Relaxed structures: amorphous SiO2/HfO2 with an oxide layer of 75% Dy and 25% P

Each slab has the added oxide between SiO2 below and HfO2 above. Learned potentials melted, quenched and relaxed it. DFT then relaxed only its middle, for up to 12 steps.

A slab (Dy6Hf24O110P2Si24), relaxed in r2SCAN:
166
Lattice="10.5 0 0 0 10.5 0 0 0 30" pbc="T T F"
O 2.996 5.014 5.354
O 5.246 6.572 5.694
O 5.366 3.873 5.754
Si 4.455 5.193 6.056
O 0.257 4.085 6.318
O 7.318 8.254 6.289
Si 1.819 4.564 6.421
O 7.016 1.911 6.493
O 10.146 8.079 6.643
Si 5.887 7.631 6.779
O 3.101 0.407 6.875
O 2.465 3.141 6.942
Si 5.922 2.995 7.014
O 4.772 8.794 7.032
O 1.563 6.036 7.085
Si 8.675 8.676 7.127
O 8.685 10.321 7.175
Si 8.118 1.306 7.527
Si 0.922 7.451 7.524
O 2.119 8.527 7.461
Si 3.167 1.871 7.622
O 9.255 2.443 7.638
Si 3.418 9.474 7.608
O 4.248 5.209 7.714
O 4.739 2.2 7.771
Si 10.026 3.853 7.771
O 6.521 4.073 8.105
O 9.201 5.213 8.172
O 6.17 6.789 8.152
Si 5.619 5.339 8.625
O 8.483 7.932 8.552
O 7.323 1.287 8.942
O 0.644 3.569 8.925
O 0.328 7.123 9.017
O 2.486 1.594 9.078
Si 9.276 6.598 9.071
O 3.622 9.763 9.21
Si 3.48 0.642 10.079
O 5.337 5.598 10.144
O 4.96 1.228 10.156
Si 6.493 1.701 10.289
O 10.345 1.386 10.393
Si 0.385 2.922 10.423
O 8.858 6.267 10.584
O 6.503 3.267 10.748
O 0.758 9.38 10.732
Dy 1.704 7.528 10.924
O 9.708 3.849 11.022
O 1.694 3.085 11.334
Si 10.465 0.086 11.399
Si 5.165 6.523 11.475
O 3.657 7.013 11.496
O 3.02 0.264 11.589
O 7.056 0.959 11.567
Si 9.628 5.316 11.712
O 6.196 7.78 11.713
O 4.166 3.433 11.766
O 0.587 6.029 11.898
O 9.06 10.039 11.977
Si 5.707 3.718 12.12
Si 2.753 3.385 12.539
O 5.767 5.368 12.507
O 0.716 0.648 12.727
Si 7.899 0.35 12.763
Si 2.284 0.636 13.016
O 9.037 5.133 13.174
Si 6.396 8.277 13.251
O 2.457 4.653 13.411
O 2.794 2.065 13.504
O 6.326 3.165 13.465
O 6.886 9.785 13.47
O 8.547 1.385 13.814
O 7.642 7.357 13.897
O 10.204 7.638 14.1
O 5.076 7.886 14.052
O 2.492 10.038 14.219
Dy 0.915 5.685 14.334
Dy 7.176 4.892 14.404
P 8.903 7.56 14.836
Si 8.389 1.803 15.396
O 8.842 6.238 15.65
O 8.462 3.441 15.668
O 2.51 6.539 15.676
O 8.646 8.783 15.709
O 6.953 1.203 15.827
P 2.338 10.056 15.809
Hf 4.447 7.362 15.879
O 5.744 5.678 16.003
O 9.636 1.105 16.225
O 0.798 4.405 16.219
O 1.032 9.35 16.242
O 2.322 0.973 16.319
O 3.547 9.252 16.273
O 5.962 8.332 16.785
Hf 6.283 10.251 16.989
Hf 9.449 4.772 17.086
Hf 9.723 9.786 17.161
Hf 2.06 5.663 17.495
Dy 1.155 2.25 17.732
O 0.161 6.338 17.833
O 3.987 6.571 17.863
Hf 5.893 5.584 18.039
O 7.967 10.436 18.029
O 2.561 3.894 18.247
O 5.088 0.397 18.335
O 7.833 5.062 18.301
O 9.875 3.386 18.417
O 9.165 8.209 18.659
O 0.048 0.321 18.758
O 5.232 3.954 18.808
O 1.951 6.24 19.533
O 6.223 6.977 19.512
O 2.143 1.752 19.69
Hf 0.333 7.364 19.68
O 1.803 8.897 19.858
Hf 8.677 0.384 19.991
O 7.238 1.776 20.003
Dy 8.403 3.66 20.02
Hf 3.642 3.753 19.982
Dy 3.758 7.489 19.986
Hf 5.547 0.494 20.207
Hf 7.871 7.704 20.198
O 7.151 9.545 20.401
Hf 1.287 0.23 20.481
O 9.458 6.102 20.573
O 9.819 1.926 20.745
O 4.547 2.146 20.769
O 4.263 5.504 20.753
O 9.871 9.267 20.793
O 4.48 9.389 20.762
O 8.309 0.45 22.34
O 3.059 3.929 22.349
O 8.31 3.928 22.341
O 3.071 7.439 22.345
O 8.322 7.439 22.336
O 3.058 0.45 22.35
O 0.339 0.441 22.546
O 5.587 0.44 22.545
O 0.339 3.934 22.547
O 5.588 3.934 22.545
O 0.35 7.437 22.537
O 5.598 7.438 22.533
Hf 4.471 2.188 22.836
Hf 9.722 2.187 22.829
Hf 4.483 5.687 22.827
Hf 9.735 5.685 22.823
Hf 4.482 9.188 22.829
Hf 9.735 9.188 22.821
Hf 1.813 0.438 23.937
Hf 7.066 0.439 23.928
Hf 1.814 3.934 23.936
Hf 7.066 3.934 23.929
Hf 1.821 7.436 23.93
Hf 7.072 7.437 23.921
O 3.109 2.189 24.318
O 8.359 2.188 24.309
O 3.117 5.686 24.3
O 5.927 5.692 24.349
O 8.367 5.686 24.291
O 3.116 9.19 24.301
O 8.368 9.19 24.29
O 0.665 2.187 24.359
O 5.918 2.188 24.358
O 0.676 5.69 24.354
O 0.675 9.184 24.352
O 5.928 9.185 24.351

A slab (Dy6Hf24O110P2Si24), relaxed in r2SCAN:
166
Lattice="10.5 0 0 0 10.5 0 0 0 30" pbc="T T F"
O 10.183 8.895 5.403
O 0.717 1.18 5.626
O 9.416 6.224 5.674
O 10.373 3.712 5.752
O 7.665 4.291 6.023
O 4.187 0.811 6.12
Si 0.645 10.102 6.098
O 5.076 3.48 6.166
Si 9.2 7.764 6.169
O 7.568 8.087 6.222
O 2.51 2.918 6.302
Si 9.216 4.729 6.327
O 2.205 9.547 6.253
Si 0.905 2.618 6.428
O 4.89 8.663 6.576
Si 3.995 2.358 6.694
O 5.842 6.102 6.733
Si 6.223 4.49 6.771
Si 3.746 9.859 6.794
Si 6.169 7.696 7.031
O 10.27 10.38 7.431
O 9.73 7.758 7.703
O 0.59 2.769 8.048
O 9.373 4.705 7.958
O 4.166 2.169 8.315
O 6.368 3.982 8.299
Si 9.988 9.17 8.445
O 3.679 10.112 8.414
O 6.127 0.39 8.596
O 6.428 7.874 8.655
O 8.047 1.764 8.978
Si 10.389 3.931 8.97
Si 4.596 0.791 9.077
O 0.977 9.071 9.065
O 8.571 9.499 9.122
Si 7.537 0.275 9.389
Si 7.554 3.283 9.367
O 0.92 4.799 9.802
O 9.113 3.639 10.006
Si 6.868 7.245 10.102
O 1.806 0.779 10.173
O 8.48 7.169 10.257
O 6.224 5.826 10.51
Si 1.407 9.73 10.474
O 4.319 1.149 10.61
O 6.866 3.364 10.837
O 7.101 0.174 10.955
Si 2.823 1.517 11.197
O 0.306 6.84 11.328
O 6.393 8.209 11.305
O 2.443 3.029 11.386
Si 0.969 5.357 11.354
O 2.54 8.993 11.386
O 0.069 9.815 11.36
Si 6.079 4.615 11.604
O 4.592 4.148 11.676
Si 9.253 7.042 11.688
O 2.503 5.592 11.758
Si 6.317 9.661 11.943
Si 3.145 4.204 12.319
O 0.313 4.323 12.426
O 4.804 9.819 12.358
O 8.662 5.809 12.469
O 2.692 0.772 12.637
Dy 8.682 3.532 12.635
O 9.063 8.313 12.719
Si 3.24 9.728 12.674
Si 10.028 9.628 12.861
O 9.125 0.508 12.997
O 6.673 4.678 13.09
O 7.187 1.935 13.413
O 6.947 9.919 13.439
P 7.817 0.669 13.861
O 2.92 4.019 13.864
O 0.544 9.601 14.059
O 3.154 9.277 14.197
Dy 7.604 6.246 14.417
O 9.424 3.098 14.6
Dy 0.918 3.951 14.675
O 6.186 7.625 14.761
O 10.084 6.164 14.964
O 8.118 0.357 15.301
Dy 5.201 9.405 15.341
O 1.189 1.789 15.466
Hf 1.748 10.4 15.491
O 5.176 1.139 15.847
Dy 9.533 1.687 16.349
O 8.298 5.535 16.504
P 9.831 5.979 16.465
O 3.292 9.685 16.688
O 0.232 4.705 16.817
O 0.367 10.117 16.883
Si 5.765 1.952 17.046
O 7.324 2.403 17.007
O 10.096 7.114 17.409
O 5.899 9.271 17.413
O 5.064 3.325 17.676
Dy 7.34 4.303 18.147
O 9.725 2.646 18.336
O 5.586 0.981 18.506
Hf 3.971 9.874 18.542
O 5.577 5.685 18.636
O 2.204 0.559 18.689
O 2.255 3.2 18.653
O 2.172 5.699 18.676
O 9.024 0.043 18.764
Hf 0.611 9.731 18.838
Hf 0.487 4.25 18.926
Hf 3.857 4.51 18.887
Hf 7.108 9.693 18.898
O 9.155 5.148 19.018
O 2.499 8.594 19.149
O 7.681 7.904 19.478
O 5.28 8.803 19.795
O 7.404 2.884 19.951
O 0.18 8.092 20.004
Hf 9.187 1.714 20.064
Hf 2.218 1.854 20.196
Hf 9.163 6.716 20.172
Hf 5.812 6.921 20.184
Hf 2.009 6.982 20.182
Hf 5.689 1.92 20.334
O 4.101 3.195 20.386
O 0.405 2.923 20.496
O 0.445 0.409 20.577
O 3.948 0.567 20.622
O 3.903 5.984 20.602
O 7.256 0.394 20.657
O 0.491 5.632 20.678
O 7.377 5.761 20.776
O 2.165 1.629 22.327
O 5.664 1.626 22.328
O 9.17 1.631 22.329
O 2.163 6.878 22.326
O 5.668 6.875 22.323
O 9.175 6.881 22.326
O 5.663 4.349 22.52
O 2.161 4.351 22.524
O 9.165 4.352 22.52
O 2.166 9.602 22.527
O 5.665 9.599 22.521
O 9.167 9.601 22.526
Hf 0.416 0.217 22.813
Hf 3.914 0.215 22.812
Hf 7.414 0.213 22.813
Hf 0.414 5.468 22.81
Hf 3.912 5.463 22.806
Hf 7.413 5.464 22.808
Hf 2.161 2.878 23.913
Hf 5.661 2.877 23.912
Hf 9.164 2.88 23.913
Hf 2.165 8.127 23.912
Hf 5.665 8.125 23.91
Hf 9.167 8.129 23.914
O 0.414 1.587 24.285
O 3.913 1.582 24.285
O 7.41 1.582 24.284
O 0.41 4.029 24.339
O 3.913 4.023 24.334
O 7.413 4.024 24.335
O 0.414 6.835 24.286
O 3.916 6.83 24.279
O 7.415 6.832 24.279
O 0.417 9.277 24.343
O 3.917 9.272 24.337
O 7.413 9.274 24.338

A slab (Dy6Hf24O110P2Si24), relaxed in r2SCAN:
166
Lattice="10.5 0 0 0 10.5 0 0 0 30" pbc="T T F"
O 1.71 0.561 5.43
O 2.025 3.406 5.558
O 2.77 6.049 5.82
O 9.518 6.581 5.81
O 8.828 3.955 5.869
O 4.935 7.755 5.933
O 2.35 8.626 5.938
O 10.242 9.147 5.904
Si 1.447 2 6.151
O 10.325 1.927 6.274
Si 1.227 9.735 6.274
O 7.623 1.511 6.379
Si 3.375 7.465 6.388
Si 2.111 4.739 6.534
O 7.717 8.217 6.485
Si 8.882 2.516 6.646
Si 9.323 7.994 6.592
Si 9.522 5.212 6.653
Si 6.15 8.318 6.905
O 0.576 4.932 7.032
O 5.924 9.937 6.997
Si 6.875 0.625 7.545
O 2.175 1.933 7.608
O 3.033 4.495 7.829
O 1.116 10.161 7.863
O 8.635 5.38 8.02
O 3.365 7.484 8.014
O 9.944 7.774 8.098
O 8.842 2.826 8.244
O 5.944 7.46 8.285
O 8.086 10.448 8.39
O 5.98 1.523 8.537
Si 1.67 0.915 8.761
Si 8.258 4.146 8.995
Si 4.543 7.228 9.103
O 6.67 3.954 9.219
Si 3.318 4.457 9.405
O 2.999 0.247 9.499
Si 5.75 2.694 9.6
O 4.241 3.167 9.668
Si 10.121 7.965 9.685
O 4.224 5.782 9.78
O 0.871 1.732 9.854
Si 8.439 0.011 9.996
O 1.202 7.907 10.06
O 4.327 8.46 10.152
O 9.602 9.429 10.161
O 1.979 4.136 10.273
O 8.869 4.086 10.492
O 9.43 6.833 10.646
O 8.827 1.428 10.676
Si 3.604 9.825 10.681
O 7.096 10.091 10.816
Si 1.48 2.735 11.021
O 6.126 2.115 11.062
Si 9.121 2.814 11.49
O 4.666 0.076 11.645
Si 1.588 8.145 11.625
Si 6.173 0.599 11.672
O 2.411 9.496 11.742
O 2.646 2.088 11.875
O 0.16 2.914 11.943
O 2.562 6.899 12.09
Si 9.834 6.686 12.248
O 0.541 5.537 12.507
O 0.225 8.063 12.505
O 8.173 2.965 12.789
O 2.848 4.639 13.095
P 1.962 5.857 13.088
O 6.646 0.794 13.212
O 8.62 6.364 13.184
O 5.831 7.433 13.249
Dy 3.728 2.742 13.525
Dy 6.645 5.635 13.537
Si 7.189 2.234 13.909
O 5.879 3.251 13.954
O 1.839 6.526 14.428
Dy 6.452 8.615 14.939
O 7.95 1.92 15.251
O 2.913 2.308 15.479
O 6.668 6.341 15.626
O 3.966 5.565 15.831
O 8.4 8.801 15.88
O 10.407 5.321 16.03
O 1.762 0.123 16.059
O 6.121 10.391 16.146
O 0.425 2.274 16.237
P 1.798 1.615 16.371
Hf 1.794 6.119 16.437
Si 5.242 6.319 16.529
O 5.018 7.947 16.711
Dy 8.341 0.367 16.776
Dy 8.939 6.874 16.77
O 0.84 7.859 16.864
O 1.979 4.269 17.238
Dy 4.18 3.449 17.294
Hf 9.969 3.851 17.456
O 8.283 4.838 17.709
O 5.523 5.237 17.724
O 2.348 1.806 17.799
Hf 5.261 9.865 17.843
Hf 1.457 9.452 17.863
O 10.377 0.04 18.182
O 5.101 1.522 18.161
O 8.806 2.126 18.239
O 2.989 6.351 18.333
O 7.302 7.245 18.381
O 0.159 5.809 18.517
O 3.329 10.029 18.453
O 7.092 10.169 18.712
Hf 1.925 4.633 19.211
Hf 6.96 5.277 19.229
O 0.374 3.317 19.273
O 3.487 3.409 19.422
O 6.574 3.436 19.609
O 1.591 8.368 19.599
O 5.202 8.581 19.596
Hf 3.439 1.383 19.667
Hf 10.258 1.421 19.666
Hf 6.855 1.562 19.772
O 9.195 8.654 19.815
Hf 3.64 7.373 19.948
Hf 10.467 7.181 20.027
Hf 7.281 8.265 20.022
O 1.625 0.822 20.367
O 5.2 6.072 20.397
O 8.503 6.128 20.438
O 5.157 0.741 20.522
O 8.595 0.845 20.541
O 1.769 6.043 20.587
O 3.415 2.01 22.102
O 6.915 2.017 22.107
O 10.409 2.014 22.096
O 3.424 7.258 22.097
O 6.93 7.265 22.101
O 10.414 7.26 22.092
O 3.42 4.731 22.297
O 6.919 4.738 22.304
O 10.419 4.732 22.293
O 3.422 9.983 22.289
O 6.92 9.987 22.296
O 10.417 9.986 22.286
Hf 1.668 0.599 22.575
Hf 5.17 0.602 22.587
Hf 8.668 0.606 22.581
Hf 1.669 5.845 22.579
Hf 5.17 5.849 22.586
Hf 8.672 5.853 22.583
Hf 3.416 3.26 23.689
Hf 6.917 3.267 23.693
Hf 10.415 3.261 23.685
Hf 3.421 8.512 23.68
Hf 6.925 8.515 23.685
Hf 10.42 8.514 23.675
O 1.67 7.217 24.045
O 1.66 1.964 24.05
O 5.163 1.967 24.063
O 8.668 1.972 24.059
O 1.667 4.408 24.113
O 5.164 4.411 24.117
O 8.669 4.415 24.114
O 5.175 7.218 24.056
O 8.68 7.221 24.058
O 1.671 9.659 24.1
O 5.17 9.659 24.11
O 8.673 9.665 24.107

A slab (Dy6Hf24O110P2Si24), relaxed in r2SCAN:
166
Lattice="10.5 0 0 0 10.5 0 0 0 30" pbc="T T F"
O 8.546 9.016 5.36
O 9.991 1.163 5.557
O 8.214 6.169 5.59
O 1.482 3.083 5.986
O 9.409 3.753 6.003
Si 7.879 7.685 6.124
Si 9.007 10.452 6.112
O 6.736 4.058 6.186
O 7.59 0.715 6.329
Si 10.462 2.546 6.346
O 2.165 5.665 6.269
O 6.249 7.796 6.279
Si 8.198 4.75 6.433
O 4.088 3.887 6.606
O 3.49 7.952 6.573
Si 2.477 4.132 6.754
O 5.176 10.099 6.795
Si 4.969 8.501 7.017
Si 5.566 3.624 7.234
Si 2.273 7.023 7.167
O 0.841 7.789 7.216
Si 6.334 0.602 7.347
O 9.816 9.944 7.437
O 5.664 2.043 7.547
O 8.616 7.689 7.561
O 10.492 2.224 7.929
Si 10.016 8.405 7.938
O 8.33 4.993 8.05
O 2.137 4.033 8.339
O 5.89 4.426 8.633
O 4.992 8.235 8.606
O 6.987 0.029 8.712
O 2.608 6.528 8.692
O 1.409 0.453 9.35
Si 7.31 4.896 9.314
Si 0.485 1.805 9.442
Si 3.711 7.558 9.461
O 10.307 8.139 9.485
O 7.074 6.423 9.867
O 2.778 8.777 9.924
Si 2.406 4.115 9.955
O 1.318 2.932 10.276
Si 7.1 10.213 10.316
O 7.65 3.934 10.517
Si 1.968 9.999 10.54
O 4.542 6.86 10.649
O 8.637 9.766 10.558
O 9.908 1.492 10.666
O 6.263 8.884 10.736
Si 6.124 7.281 10.831
Si 9.797 8.728 10.891
O 6.68 0.961 11.222
O 2.976 0.304 11.518
O 0.691 9.504 11.466
Dy 7.046 2.796 12.148
O 9.493 7.726 12.073
Si 10.147 1.687 12.275
O 6.488 6.917 12.374
O 9.382 3.07 12.672
Si 2.72 1.134 12.877
O 1.177 1.657 12.854
O 3.685 2.383 13.074
O 9.416 0.584 13.267
O 2.527 8.038 13.434
O 5.769 4.199 13.519
Dy 0.392 8.146 13.614
O 5.111 8.862 13.616
Si 6.265 7.738 13.722
O 3.068 0.068 14.13
Si 3.564 8.974 14.159
O 7.482 2.502 14.502
O 7.639 8.083 14.487
O 0.146 6.134 14.636
Dy 9.399 3.747 14.711
Hf 3.86 3.459 14.766
Si 6.219 4.973 14.834
O 5.658 6.586 14.812
Si 9.616 0.452 14.915
O 2.915 5.076 15.008
O 7.763 5.222 15.219
O 10.327 9.553 15.179
O 8.037 0.357 15.54
O 5.592 1.125 15.526
P 7.049 1.545 15.621
O 10.199 1.836 15.583
O 3.66 8.691 15.784
O 5.272 4.334 15.988
O 2.922 2.273 16.084
P 0.251 5.949 16.144
Hf 7.648 7.279 16.317
O 0.231 4.419 16.386
Dy 3.889 6.463 16.367
Dy 3.812 0.299 16.607
O 9.55 6.651 16.797
O 7.24 2.307 16.948
O 1.497 6.505 16.871
O 6.717 8.929 16.94
O 6.228 6.317 17.409
Dy 1.323 2.712 17.573
O 2.511 0.919 18.397
O 3.363 7.083 18.513
O 2.834 4.181 18.559
O 8.17 7.675 18.748
O 5.04 10.472 18.658
Hf 6.761 9.36 18.798
O 7.837 0.564 18.877
Hf 6.936 2.361 18.934
O 7.745 4.202 18.928
Hf 1.668 5.914 18.912
O 0.257 4.489 19.05
O 9.997 2.075 19.052
Hf 6.841 6.074 19.254
O 5.107 2.455 19.643
O 5.839 7.909 19.869
Hf 3.613 0.663 19.979
O 0.555 6.968 20.043
O 10.444 9.57 19.997
O 5.257 5.452 20.234
Hf 3.862 3.984 20.269
Hf 9.322 4.009 20.273
Hf 3.993 7.497 20.332
Hf 9.289 0.542 20.357
O 0.103 2.233 20.401
Hf 9.423 7.889 20.351
O 3.136 9.321 20.702
O 7.981 2.387 20.776
O 2.76 5.783 20.779
O 8.33 5.9 20.781
O 7.976 9.431 20.839
O 2.808 2.342 20.857
O 4.017 0.595 22.453
O 9.269 0.597 22.462
O 4.016 4.099 22.455
O 9.266 4.1 22.462
O 4.018 7.598 22.454
O 9.268 7.596 22.461
O 1.489 0.602 22.653
O 6.741 0.604 22.653
O 1.488 4.102 22.65
O 6.74 4.104 22.653
O 1.49 7.601 22.652
O 6.742 7.603 22.655
Hf 2.603 2.353 22.938
Hf 7.855 2.353 22.945
Hf 2.604 5.852 22.938
Hf 7.856 5.853 22.947
Hf 2.605 9.352 22.939
Hf 7.857 9.353 22.946
Hf 0.021 0.602 24.045
Hf 5.268 0.601 24.039
Hf 0.021 4.101 24.044
Hf 5.268 4.102 24.039
Hf 0.021 7.601 24.044
Hf 5.268 7.602 24.04
O 3.974 2.35 24.409
O 9.225 2.353 24.418
O 3.975 5.853 24.41
O 9.226 5.853 24.42
O 3.975 9.35 24.411
O 9.227 9.349 24.419
O 1.167 2.353 24.466
O 6.415 2.352 24.466
O 1.168 5.851 24.465
O 6.415 5.852 24.467
O 1.167 9.353 24.465
O 6.415 9.354 24.466

A slab (Dy6Hf24O110P2Si24), relaxed in r2SCAN:
166
Lattice="10.5 0 0 0 10.5 0 0 0 30" pbc="T T F"
O 1.194 2.421 5.488
O 9.444 0.815 5.847
O 3.773 2.955 5.913
O 1.853 4.984 5.871
O 1.628 7.661 5.966
O 5.391 8.342 6.122
O 7.312 9.922 6.147
Si 2.246 3.444 6.206
O 3.962 6.274 6.192
O 5.031 0.62 6.262
Si 0.433 1.247 6.31
O 1.341 10.381 6.267
O 9.752 8.802 6.436
Si 2.404 6.354 6.561
O 6.418 5.698 6.693
Si 0.856 8.887 6.704
Si 5.823 9.786 6.735
Si 8.786 10.09 6.699
Si 4.861 2.137 6.82
O 6.269 3.005 6.832
Si 5.295 6.881 6.835
Si 6.443 4.4 7.685
O 0.125 1.775 7.813
O 2.088 3.343 7.805
O 2.34 6.485 8.19
O 1.108 8.76 8.302
O 8.699 10.322 8.315
O 4.353 1.982 8.371
O 5.27 7.155 8.437
O 5.719 9.681 8.364
O 5.158 4.375 8.681
O 7.704 4.504 8.716
Si 0.986 2.712 8.793
Si 1.553 7.498 9.203
Si 5.941 8.342 9.293
O 0.121 3.906 9.44
Si 4.625 3.124 9.525
O 7.526 8.427 9.668
Si 8.912 4.038 9.814
Si 8.219 9.912 9.762
O 1.685 1.871 9.971
O 0.323 6.901 10.021
O 3.378 3.913 10.178
O 2.575 8.271 10.233
O 7.101 0.398 10.358
O 8.303 2.714 10.556
O 9.574 10.031 10.609
O 5.645 2.568 10.662
O 5.286 7.955 10.796
O 9.116 5.191 10.92
Si 7.033 1.821 11.162
Si 10.487 5.981 11.341
O 1.379 5.135 11.527
O 2.892 0.276 11.553
Si 1.981 1.662 11.552
Si 2.833 4.484 11.578
Si 2.464 9.2 11.568
O 3.918 5.734 11.993
Si 4.496 7.275 12.043
Si 10.278 10.322 12.007
O 0.939 9.157 12.121
O 0.524 1.249 12.17
O 2.627 2.98 12.287
O 3.408 8.361 12.575
O 7.074 1.428 12.72
O 10.146 6.71 12.702
O 9.28 9.97 13.189
O 5.573 7.436 13.39
Dy 10.293 8.183 14.181
Dy 7.442 10.274 14.222
O 1.702 5.172 14.509
O 2.113 1.661 14.647
O 1.139 9.823 14.778
O 3.678 6.899 14.882
P 5.078 7.456 14.869
O 8.248 8.234 14.942
O 10.099 1.334 15.137
O 9.446 4.383 15.104
P 1.007 0.762 15.2
Si 0.371 5.035 15.393
O 4.893 8.937 15.414
O 6.01 6.775 15.813
Dy 8.172 6.208 15.873
O 10.491 6.578 15.874
O 7.284 0.903 16.041
O 4.1 4.161 16.117
Hf 2.887 5.546 16.12
Dy 8.651 2.593 16.258
Dy 3.239 2.242 16.454
O 7.176 4.26 16.501
O 1.388 0.789 16.741
O 1.158 4.226 16.673
Si 4.018 9.305 16.84
O 4.258 0.388 16.859
O 2.647 8.527 17.159
Dy 6.424 0.642 18.05
O 7.886 6.242 18.137
O 2.517 5.886 18.168
O 4.977 8.956 18.18
O 7.654 2.438 18.269
O 5.043 2.654 18.26
Hf 6.468 4.195 18.301
O 7.623 9.227 18.32
O 10.223 2.526 18.361
O 0.017 9.415 18.438
O 5.262 5.93 18.476
O 2.353 2.414 18.575
O 0.045 5.972 18.564
Hf 1.196 7.683 18.615
Hf 0.934 0.774 18.667
Hf 1.132 4.192 18.782
Hf 6.55 7.601 18.796
O 2.455 0 19.602
Hf 8.859 2.433 19.938
Hf 3.94 2.567 19.925
O 7.844 4.302 19.911
Hf 3.838 5.923 19.897
Hf 9.059 5.965 19.942
Hf 8.969 9.437 19.9
O 7.865 0.644 20.023
O 2.679 7.712 19.954
Hf 3.957 9.39 20.032
O 2.634 4.284 20.163
O 4.982 0.694 20.306
O 7.878 7.65 20.314
O 10.344 0.768 20.399
O 5.133 4.169 20.407
O 10.357 4.167 20.411
O 5.204 7.67 20.433
O 10.445 7.72 20.37
O 3.977 2.444 22.065
O 9.227 2.445 22.064
O 3.975 5.947 22.064
O 9.225 5.947 22.062
O 3.975 9.444 22.063
O 9.226 9.447 22.062
O 1.255 2.438 22.26
O 6.504 2.439 22.261
O 1.254 5.937 22.259
O 6.504 5.937 22.262
O 1.254 9.438 22.259
O 6.504 9.438 22.259
Hf 0.141 0.688 22.548
Hf 5.391 0.688 22.547
Hf 0.141 4.188 22.548
Hf 5.391 4.19 22.549
Hf 0.142 7.688 22.546
Hf 5.391 7.688 22.548
Hf 2.727 2.437 23.65
Hf 7.978 2.439 23.649
Hf 2.726 5.938 23.649
Hf 7.978 5.938 23.648
Hf 2.727 9.437 23.648
Hf 7.977 9.438 23.648
O 4.023 0.69 24.02
O 9.273 0.693 24.021
O 4.022 4.192 24.021
O 9.273 4.194 24.018
O 4.022 7.693 24.021
O 9.273 7.693 24.019
O 1.582 0.687 24.074
O 6.832 0.688 24.072
O 1.581 4.187 24.074
O 6.832 4.188 24.076
O 1.582 7.687 24.072
O 6.833 7.688 24.073
